Relaxed surfaces of Ti7TaN8 (Fm-3m)

Miller indices refer to the conventional cell with roughly a = 8.6 Å. A slab's termination, or an adsorbate's site, needn't be the most stable one. Unless it was free, the lattice is the bulk crystal's, which may come from another functional.

A (511) slab (56 N, 7 Ta and 49 Ti atoms), relaxed in r2SCAN with the first 44 atoms held:
112
Lattice="6.0195 0 0 -3.0098 15.6392 0 0 0 26.3682" pbc="T T F"
N 0 5.217 11.122
N 3.01 5.213 11.136
N -1.495 13.023 11.133
N 1.495 13.023 11.133
Ti 1.505 6.661 11.546
Ti 4.515 6.661 11.546
Ti 0 14.481 11.546
Ta 3.01 14.481 11.546
N 1.515 0.299 11.958
N 4.504 0.299 11.958
N 0 8.109 11.955
N 3.01 8.105 11.969
Ti 0 1.738 12.365
Ti 3.01 1.738 12.365
Ti -1.505 9.557 12.365
Ti 1.505 9.557 12.365
N 1.515 3.176 12.772
N 4.504 3.176 12.772
N 0 11.009 12.761
N 3.01 11.005 12.774
Ta 0 4.634 13.184
Ti 3.01 4.634 13.184
Ti -1.505 12.453 13.184
Ti 1.505 12.453 13.184
N 1.515 6.092 13.596
N 4.504 6.092 13.596
N 0 13.902 13.594
N 3.01 13.898 13.608
Ti 0 7.53 14.003
Ti 3.01 7.53 14.003
Ti -1.505 15.35 14.003
Ti 1.505 15.35 14.003
N 0 1.158 14.413
N 3.01 1.162 14.399
N -1.515 8.968 14.41
N 1.515 8.968 14.41
Ti 1.505 2.607 14.822
Ti 4.515 2.607 14.822
Ta 0 10.426 14.822
Ti 3.01 10.426 14.822
N 0 4.051 15.246
N 3.01 4.055 15.232
N -1.515 11.884 15.235
N 1.515 11.884 15.235
Ti 3.004 0.335 7.64
Ti 1.469 8.216 7.611
N 4.435 1.548 7.868
N 1.576 1.552 7.871
N 0.072 9.411 7.894
N 2.918 9.399 7.869
Ti -0.004 2.82 8.409
Ti -1.503 10.665 8.406
Ta 3.004 2.997 8.486
Ti 1.487 10.84 8.481
N 1.475 4.372 8.618
N 4.534 4.38 8.601
N -0.016 12.172 8.656
N 3.013 12.177 8.657
Ti -0.034 5.686 9.181
Ti 3.036 5.739 9.202
Ti -1.53 13.504 9.171
Ti 1.53 13.553 9.186
N 1.48 7.24 9.363
N 3.013 15.016 9.433
N -0.006 15.072 9.401
N 4.526 7.193 9.471
Ti 1.419 0.775 9.903
Ti 4.59 0.779 9.896
Ti -0.067 8.636 9.911
Ta 3.069 8.622 9.876
N 0 2.296 10.323
N 3.004 2.306 10.345
N -1.49 10.139 10.332
N 1.498 10.139 10.34
Ti 1.489 3.779 10.749
Ti 4.528 3.766 10.761
Ti -0.008 11.595 10.752
Ti 3.021 11.562 10.782
Ti 1.505 5.487 15.618
Ti 4.512 5.502 15.601
Ti 0.013 13.325 15.611
Ti 3.003 13.338 15.601
N 0.001 6.954 16.02
N 3.006 6.979 16.037
N -1.505 14.771 16.027
N 1.516 14.77 16.037
Ti -0.061 0.631 16.47
Ta 3.072 0.645 16.488
Ti -1.557 8.485 16.473
Ti 1.558 8.489 16.465
N 4.513 2.078 16.901
N 3.005 9.895 16.872
N 1.491 2.031 17.007
N 0.004 9.845 16.99
Ti -0.036 3.544 17.172
Ti 3.032 3.581 17.18
Ti -1.543 11.358 17.177
Ti 1.538 11.407 17.19
N 1.51 4.903 17.743
N 0.008 12.738 17.703
N 2.999 12.72 17.728
N 4.507 4.896 17.758
Ti 0.001 6.273 17.874
Ti -1.508 14.065 17.888
Ta 3.009 6.438 17.96
Ti 1.503 14.239 17.964
N -1.442 7.691 18.503
N 1.44 7.687 18.5
N -2.934 15.499 18.477
N -0.088 15.505 18.499
Ti 0.001 8.888 18.72
Ti 1.475 1.051 18.76
